Relaxed structures: R-3 Ba2BiSbO6(11-20) on F-43m BAs(110)

1 cell of Ba2BiSbO6(11-20) on 3 of BAs(110), with [1-10-1] along [1-1-2]; the film is strained by −2.2% and −3.5% in the plane and +2.6% along its normal. The learned potential PET-MAD placed the film on the substrate, for up to three pairs of terminations. DFT then relaxed up to 6 Å on each side of the interface, with the rest of the substrate held and the rest of the film rigid, and the same atoms of each slab alone.

The interface (42 As, 42 B, 12 Ba, 6 Bi, 36 O and 6 Sb atoms), relaxed in r2SCAN+rVV10:
144
Lattice="3.3803 4.7805 0 -6.7606 4.7805 0 0 0 56" pbc="T T F"
As -0.003 1.116 7.255
As -3.384 5.897 7.255
As -0.003 5.897 7.255
B -1.693 2.119 7.782
B -5.073 6.899 7.782
B -1.693 6.899 7.782
As -5.071 3.611 9.096
As -1.69 3.611 9.096
As 1.69 3.611 9.096
B -3.381 4.776 9.081
B -0.001 4.776 9.081
B -3.381 9.556 9.081
As 0.003 1.188 10.782
B -1.688 2.383 10.799
As -3.378 5.969 10.782
As 0.003 5.969 10.782
B -5.068 7.164 10.799
B -1.688 7.164 10.799
B 0 0 12.474
As -5.07 3.585 12.474
As -1.69 3.585 12.474
As 1.69 3.585 12.474
B -3.38 4.78 12.474
B 0 4.78 12.474
As 0 1.195 14.165
B -1.69 2.39 14.165
B 1.69 2.39 14.165
As -3.38 5.976 14.165
As 0 5.976 14.165
B -1.69 7.171 14.165
B 0 0 15.855
As -5.07 3.585 15.855
As -1.69 3.585 15.855
As 1.69 3.585 15.855
B -3.38 4.78 15.855
B 0 4.78 15.855
As 0 1.195 17.545
B -1.69 2.39 17.545
B 1.69 2.39 17.545
As -3.38 5.976 17.545
As 0 5.976 17.545
B -1.69 7.171 17.545
B 0 0 19.235
As -5.07 3.585 19.235
As -1.69 3.585 19.235
As 1.69 3.585 19.235
B -3.38 4.78 19.235
B 0 4.78 19.235
As 0 1.195 20.925
B -1.69 2.39 20.925
B 1.69 2.39 20.925
As -3.38 5.976 20.925
As 0 5.976 20.925
B -1.69 7.171 20.925
B 0 0 22.615
As -5.07 3.585 22.615
As -1.69 3.585 22.615
As 1.69 3.585 22.615
B -3.38 4.78 22.615
B 0 4.78 22.615
As 0 1.195 24.305
B -1.69 2.39 24.305
B 1.69 2.39 24.305
As -3.38 5.976 24.305
As 0 5.976 24.305
B -1.69 7.171 24.305
As -5.065 3.6 25.995
As -1.693 3.588 25.974
As 1.685 3.598 25.972
B -3.373 4.793 26.007
B -0.006 4.777 25.997
B 3.378 4.781 26.016
As -0.023 1.214 27.691
B -1.697 2.396 27.654
B 1.685 2.386 27.665
As -3.377 6.001 27.695
As 0 5.989 27.66
B -1.692 7.2 27.708
As 1.653 3.675 29.205
As -1.711 3.522 29.328
As -5.062 3.677 29.373
B -3.288 4.833 29.444
B -0.056 4.777 29.472
B -0.07 0.074 29.568
O -0.01 5.568 30.602
O -3.235 5.561 30.674
O -0.227 0.764 30.756
Bi -1.681 6.75 31.613
Sb 1.811 4.248 32.157
Ba -1.644 3.169 32.453
Ba -5.048 5.519 32.494
O -3.354 7.969 32.594
O -1.175 0.842 33.497
O 0.753 3.245 33.66
O -3.901 3.047 33.885
O -2.346 5.338 34.053
O -4.95 5.349 35.103
Ba -0.007 5.517 35.338
Ba -3.242 7.75 35.273
Bi 0.053 1.888 35.45
Sb -3.337 4.244 35.365
O -1.743 3.154 35.764
O -4.37 3.145 36.686
O -2.813 5.44 36.87
O 1.212 3.017 36.982
O -0.606 0.531 37.165
O 0.165 5.338 38.098
Ba -1.636 3.019 38.467
Sb 1.736 4.229 38.481
Ba -5.035 5.44 38.497
Bi -1.644 6.619 38.482
O -3.453 7.902 38.862
O 0.701 3.145 39.797
O 2.257 5.44 39.981
O -3.858 3.017 40.093
O -2.296 5.311 40.276
O -4.905 5.338 41.209
Bi 0.046 1.839 41.594
Sb -3.334 4.229 41.593
Ba 0.035 5.44 41.608
Ba -3.326 7.8 41.578
O -1.762 3.122 41.973
O -4.37 3.145 42.908
O -2.813 5.44 43.092
O 1.212 3.017 43.204
O -0.606 0.531 43.388
O 0.145 5.27 44.336
Ba -1.506 2.946 44.665
Sb 1.758 4.225 44.735
Ba -5.061 5.497 44.713
Bi -1.616 6.637 44.678
O -3.402 7.911 45.031
O 0.743 3.028 46.038
O -3.733 3.41 45.953
O 2.304 5.429 46.176
O -2.124 5.756 46.885
O -4.709 5.618 47.469
Sb -3.241 4.319 47.601
Ba -3.174 8.09 47.755
O -1.562 3.377 47.908
Bi 0.287 2.154 48.026
Ba 0.26 5.678 47.969
O -4.162 3.229 48.852
O 1.375 3.606 48.935

The strained slab of R-3 Ba2BiSbO6(11-20) alone (12 Ba, 6 Bi, 36 O and 6 Sb atoms), relaxed in r2SCAN+rVV10:
60
Lattice="3.3803 4.7805 0 -6.7606 4.7805 0 0 0 32" pbc="T T F"
O -2.954 4.937 7.125
O 2.554 5.316 7.191
Bi -1.874 6.399 8.015
Ba -1.846 2.871 8.105
O -0.017 5.202 8.214
Ba -5.178 5.24 8.287
Sb 1.658 4.233 8.456
O -3.621 7.732 8.575
O 0.552 2.782 9.142
O -3.926 3.123 9.873
O -2.353 5.523 9.996
O 2.169 5.143 10.1
O -4.955 5.425 11.024
Sb -3.356 4.326 11.306
Ba -3.285 7.826 11.323
Bi 0.026 1.905 11.374
Ba -0.09 5.597 11.365
O -1.739 3.279 11.678
O -4.361 3.238 12.649
O -2.804 5.533 12.833
O 1.221 3.11 12.945
O -0.597 0.624 13.128
O 0.174 5.431 14.061
Ba -1.627 3.112 14.43
Sb 1.745 4.323 14.444
Bi -1.635 6.712 14.445
Ba -5.026 5.534 14.46
O -3.444 7.995 14.825
O 0.71 3.238 15.76
O 2.266 5.533 15.944
O -3.849 3.11 16.056
O -2.287 5.405 16.239
O -4.897 5.431 17.172
Ba -3.317 7.893 17.541
Bi 0.055 1.932 17.556
Sb -3.325 4.323 17.555
Ba 0.044 5.534 17.571
O -1.753 3.215 17.936
O -4.361 3.238 18.871
O -2.804 5.533 19.055
O 1.221 3.11 19.167
O -0.597 0.624 19.35
O 0.154 5.363 20.299
Ba -1.497 3.039 20.628
Bi -1.607 6.73 20.641
Sb 1.767 4.318 20.698
Ba -5.052 5.59 20.675
O -3.393 8.004 20.994
O -3.724 3.504 21.915
O 0.752 3.121 22
O 2.313 5.522 22.139
O -2.115 5.85 22.847
O -4.7 5.712 23.432
Sb -3.232 4.413 23.563
Ba -3.165 8.184 23.718
O -1.553 3.471 23.87
Ba 0.269 5.771 23.932
Bi 0.296 2.247 23.988
O -4.153 3.322 24.814
O 1.384 3.699 24.898

The interface (42 As, 42 B, 12 Ba, 6 Bi, 36 O and 6 Sb atoms), relaxed in r2SCAN+rVV10:
144
Lattice="3.3803 4.7805 0 -6.7606 4.7805 0 0 0 56" pbc="T T F"
As -0.003 1.116 7.223
As -3.384 5.897 7.223
As -0.003 5.897 7.223
B -1.693 2.119 7.75
B -5.073 6.899 7.75
B -1.693 6.899 7.75
B -3.381 4.776 9.049
B -0.001 4.776 9.049
B -3.381 9.556 9.049
As -5.071 3.611 9.065
As -1.69 3.611 9.065
As 1.69 3.611 9.065
As 0.003 1.188 10.751
B -1.688 2.383 10.767
As -3.378 5.969 10.751
As 0.003 5.969 10.751
B -5.068 7.164 10.767
B -1.688 7.164 10.767
B 0 0 12.443
As -5.07 3.585 12.443
As -1.69 3.585 12.443
As 1.69 3.585 12.443
B -3.38 4.78 12.443
B 0 4.78 12.443
As 0 1.195 14.133
B -1.69 2.39 14.133
B 1.69 2.39 14.133
As -3.38 5.976 14.133
As 0 5.976 14.133
B -1.69 7.171 14.133
B 0 0 15.823
As -5.07 3.585 15.823
As -1.69 3.585 15.823
As 1.69 3.585 15.823
B -3.38 4.78 15.823
B 0 4.78 15.823
As 0 1.195 17.513
B -1.69 2.39 17.513
B 1.69 2.39 17.513
As -3.38 5.976 17.513
As 0 5.976 17.513
B -1.69 7.171 17.513
B 0 0 19.203
As -5.07 3.585 19.203
As -1.69 3.585 19.203
As 1.69 3.585 19.203
B -3.38 4.78 19.203
B 0 4.78 19.203
As 0 1.195 20.893
B -1.69 2.39 20.893
B 1.69 2.39 20.893
As -3.38 5.976 20.893
As 0 5.976 20.893
B -1.69 7.171 20.893
B 0 0 22.584
As -5.07 3.585 22.584
As -1.69 3.585 22.584
As 1.69 3.585 22.584
B -3.38 4.78 22.584
B 0 4.78 22.584
As 0 1.195 24.274
B -1.69 2.39 24.274
B 1.69 2.39 24.274
As -3.38 5.976 24.274
As 0 5.976 24.274
B -1.69 7.171 24.274
As -1.692 3.59 25.939
B -0.005 4.77 25.945
As -5.067 3.599 25.954
As 1.685 3.58 25.978
B -3.376 4.791 25.963
B -3.382 9.548 25.976
B -1.663 2.371 27.579
As -0.009 6.039 27.624
B -5.085 7.106 27.645
B -1.708 7.216 27.649
As -0.017 1.166 27.676
As -3.367 5.984 27.657
B -0.025 4.549 28.947
As -1.682 3.5 29.289
As -5.049 3.642 29.342
As 1.669 3.55 29.333
B -3.274 4.808 29.362
B 3.293 4.825 29.488
O -3.175 5.471 30.619
O -0.296 0.683 30.741
Bi -1.67 6.681 31.623
O 0.298 5.412 31.794
Sb 1.857 4.278 32.058
Ba -1.63 3.037 32.381
Ba -4.995 5.483 32.379
O -3.323 7.902 32.433
O 0.851 3.123 33.328
O -0.925 0.654 33.546
O -2.343 5.28 33.786
O -3.997 3.042 33.874
O -4.857 5.432 35.019
Ba 0.023 5.511 35.112
Ba -3.176 7.81 35.125
Sb -3.271 4.293 35.232
Bi 0.114 1.863 35.328
O -1.719 3.134 35.558
O -2.561 5.606 36.545
O -4.206 3.373 36.729
O 2.801 5.166 36.841
O 1.158 2.928 37.024
O 0.264 5.38 37.957
Ba -1.531 3.071 38.326
Sb 1.832 4.268 38.34
Bi -1.548 6.659 38.341
Ba -4.947 5.468 38.356
O -3.36 7.936 38.721
O -0.871 0.826 39.656
O 0.864 3.373 39.84
O -2.27 5.166 39.952
O -3.912 2.928 40.135
O -4.807 5.38 41.068
Ba -3.221 7.851 41.437
Bi 0.143 1.878 41.452
Sb -3.238 4.268 41.451
Ba 0.123 5.468 41.467
O -1.67 3.155 41.832
O -2.561 5.606 42.767
O -4.206 3.373 42.951
O 2.801 5.166 43.063
O 1.158 2.928 43.246
O 0.272 5.352 44.202
Ba -1.41 2.994 44.535
Bi -1.507 6.693 44.537
Sb 1.847 4.246 44.591
Ba -4.99 5.518 44.604
O -3.333 7.905 44.893
O -0.878 0.722 45.937
O -3.639 3.429 45.853
O 0.829 3.173 45.996
O -2.028 5.768 46.746
O -4.611 5.656 47.355
Sb -3.148 4.35 47.498
Ba -3.077 8.117 47.621
O -1.476 3.409 47.839
Ba 0.372 5.707 47.796
Bi 0.394 2.211 47.934
O -4.088 3.243 48.722
O 1.486 3.66 48.838

The strained slab of R-3 Ba2BiSbO6(11-20) alone (12 Ba, 6 Bi, 36 O and 6 Sb atoms), relaxed in r2SCAN+rVV10:
60
Lattice="3.3803 4.7805 0 -6.7606 4.7805 0 0 0 32" pbc="T T F"
O -2.922 4.914 7.079
O -0.769 0.546 7.17
Bi -1.841 6.375 7.967
Ba -1.821 2.872 8.136
O 0.04 5.22 8.179
Ba -5.137 5.244 8.276
Sb 1.705 4.233 8.419
O -3.577 7.725 8.547
O 0.594 2.796 9.119
O -2.306 5.424 9.897
O -3.977 3.086 9.967
O 2.224 5.154 10.057
O -4.885 5.462 11.018
Sb -3.303 4.34 11.308
Ba -0.047 5.582 11.343
Ba -3.214 7.838 11.291
Bi 0.058 1.879 11.371
O -1.727 3.226 11.662
O -2.601 5.655 12.646
O -4.246 3.422 12.83
O 2.76 5.215 12.942
O 1.118 2.977 13.126
O 0.223 5.429 14.058
Ba -1.571 3.119 14.428
Sb 1.792 4.317 14.442
Bi -1.588 6.707 14.443
Ba -4.987 5.517 14.457
O -3.4 7.984 14.822
O -0.911 0.874 15.757
O 0.824 3.422 15.941
O -2.31 5.215 16.053
O -3.953 2.977 16.237
O -4.847 5.429 17.169
Ba -3.262 7.9 17.539
Bi 0.102 1.927 17.554
Sb -3.279 4.317 17.553
Ba 0.083 5.517 17.569
O -1.71 3.204 17.933
O -2.601 5.655 18.868
O -4.246 3.422 19.052
O 2.76 5.215 19.164
O 1.118 2.977 19.348
O 0.231 5.401 20.303
Ba -1.45 3.043 20.637
Bi -1.548 6.742 20.639
Sb 1.807 4.295 20.692
Ba -5.031 5.566 20.705
O -3.374 7.954 20.994
O -0.918 0.77 22.038
O -3.679 3.477 21.955
O 0.789 3.221 22.098
O -2.068 5.816 22.847
O -4.651 5.705 23.456
Sb -3.189 4.399 23.599
Ba -3.117 8.166 23.722
O -1.516 3.457 23.941
Ba 0.331 5.755 23.897
Bi 0.353 2.26 24.035
O -4.129 3.292 24.823
O 1.446 3.708 24.94
